Relaxed surfaces of Sn2Pb2AuCs3 (Pmmn)

Miller indices refer to the conventional cell with roughly a = 14.0 Å, b = 7.2 Å, c = 6.7 Å. A slab's termination, or an adsorbate's site, needn't be the most stable one. Unless it was free, the lattice is the bulk crystal's, which may come from another functional.

A (100) slab (2 Au, 6 Cs, 4 Pb and 4 Sn atoms), relaxed in r2SCAN+rVV10:
16
Lattice="6.741 0 0 0 7.5153 0 0 0 30.1961" pbc="T T F"
Cs 1.006 0 8.382
Pb 4.419 0 10.097
Cs 3.081 3.758 11.562
Au 1.994 0 11.725
Sn 6.431 1.579 11.683
Sn 6.431 5.936 11.683
Pb 4.439 0 13.3
Cs 5.655 3.758 14.959
Cs 1.086 0 15.237
Pb 2.302 3.758 16.896
Sn 0.31 2.179 18.513
Au 4.747 3.758 18.471
Sn 0.31 5.337 18.513
Cs 3.66 0 18.635
Pb 2.322 3.758 20.099
Cs 5.735 3.758 21.814

A (100) slab (2 Au, 6 Cs, 4 Pb and 4 Sn atoms), relaxed in r2SCAN+rVV10:
16
Lattice="6.741 0 0 0 7.5153 0 0 0 29.5998" pbc="T T F"
Cs 6.173 3.758 8.449
Pb 4.253 0 9.784
Au 1.886 0 11.417
Sn 6.294 1.522 11.434
Sn 6.294 5.993 11.434
Cs 2.884 3.758 11.832
Pb 4.284 0 13.061
Cs 5.784 3.758 14.676
Cs 0.957 0 14.923
Pb 2.457 3.758 16.539
Cs 3.857 0 17.768
Sn 0.447 2.235 18.166
Au 4.855 3.758 18.183
Sn 0.447 5.28 18.166
Pb 2.488 3.758 19.815
Cs 0.568 0 21.151

A (110) slab (4 Au, 12 Cs, 8 Pb and 8 Sn atoms), relaxed in r2SCAN+rVV10:
32
Lattice="6.741 0 0 0 15.4665 0 0 0 29.5169" pbc="T T F"
Cs 3.033 13.663 8.574
Cs 1.13 3.208 9.664
Cs 5.729 10.596 9.712
Sn 6.423 14.681 10.062
Sn 0.315 7.01 10.15
Pb 4.444 1.405 10.629
Pb 2.333 9.153 10.728
Au 2.023 -0.001 11.424
Au 4.751 7.77 11.557
Pb 2.322 6.349 12.291
Pb 4.454 14.076 12.27
Sn 6.464 0.776 12.747
Sn 0.328 8.518 12.89
Cs 5.671 4.692 13.158
Cs 1.104 12.375 13.226
Cs 2.991 1.945 14.719
Cs 3.75 9.44 14.798
Cs 5.637 14.477 16.291
Cs 1.07 6.693 16.359
Sn 6.413 2.866 16.626
Sn 0.277 10.609 16.77
Pb 4.419 5.036 17.226
Pb 2.287 12.776 17.247
Au 1.99 3.615 17.96
Au 4.718 11.386 18.093
Pb 4.408 2.232 18.789
Pb 2.297 9.98 18.888
Sn 6.426 4.375 19.367
Sn 0.318 12.171 19.455
Cs 1.012 0.789 19.805
Cs 5.611 8.177 19.853
Cs 3.708 13.189 20.943

A (210) slab (6 Au, 18 Cs, 12 Pb and 12 Sn atoms), relaxed in r2SCAN+rVV10:
48
Lattice="6.741 0 0 0 20.2151 0 0 0 34.1909" pbc="T T F"
Cs 0.819 2.052 8.392
Cs 2.789 17.13 9.219
Pb 4.228 0.834 9.671
Sn 6.212 18.826 9.957
Cs 5.749 14.842 10.667
Au 1.815 20.06 10.948
Sn 6.271 1.096 11.876
Pb 2.35 14.012 12.171
Sn 0.358 11.753 12.309
Pb 4.271 19.116 12.251
Cs 1.146 7.989 13.017
Cs 3.047 2.929 13.196
Au 4.773 12.935 13.38
Cs 0.913 17.81 13.689
Sn 0.338 14.066 14.407
Pb 4.465 6.668 14.481
Pb 2.354 11.843 14.544
Sn 6.463 4.43 14.626
Au 2.05 5.584 15.689
Cs 5.593 0.642 15.878
Cs 5.701 10.546 15.904
Cs 3.756 15.624 15.968
Sn 6.483 6.755 16.689
Pb 4.478 4.536 16.899
Pb 2.263 19.541 17.292
Sn 0.258 17.323 17.502
Cs 2.985 8.453 18.223
Cs 1.148 3.22 18.313
Cs 1.04 13.531 18.287
Au 4.691 18.493 18.502
Pb 4.387 12.234 19.646
Sn 0.278 19.647 19.565
Pb 2.276 17.409 19.71
Sn 6.403 10.011 19.783
Cs 5.828 6.267 20.502
Au 1.968 11.142 20.811
Cs 3.694 0.933 20.995
Cs 5.595 16.088 21.174
Pb 2.47 4.961 21.939
Sn 6.383 12.324 21.882
Pb 4.391 10.066 22.02
Sn 0.47 2.766 22.314
Au 4.926 4.017 23.243
Cs 0.992 9.236 23.524
Sn 0.529 5.252 24.234
Pb 2.513 3.028 24.52
Cs 3.952 6.947 24.972
Cs 5.922 1.809 25.799
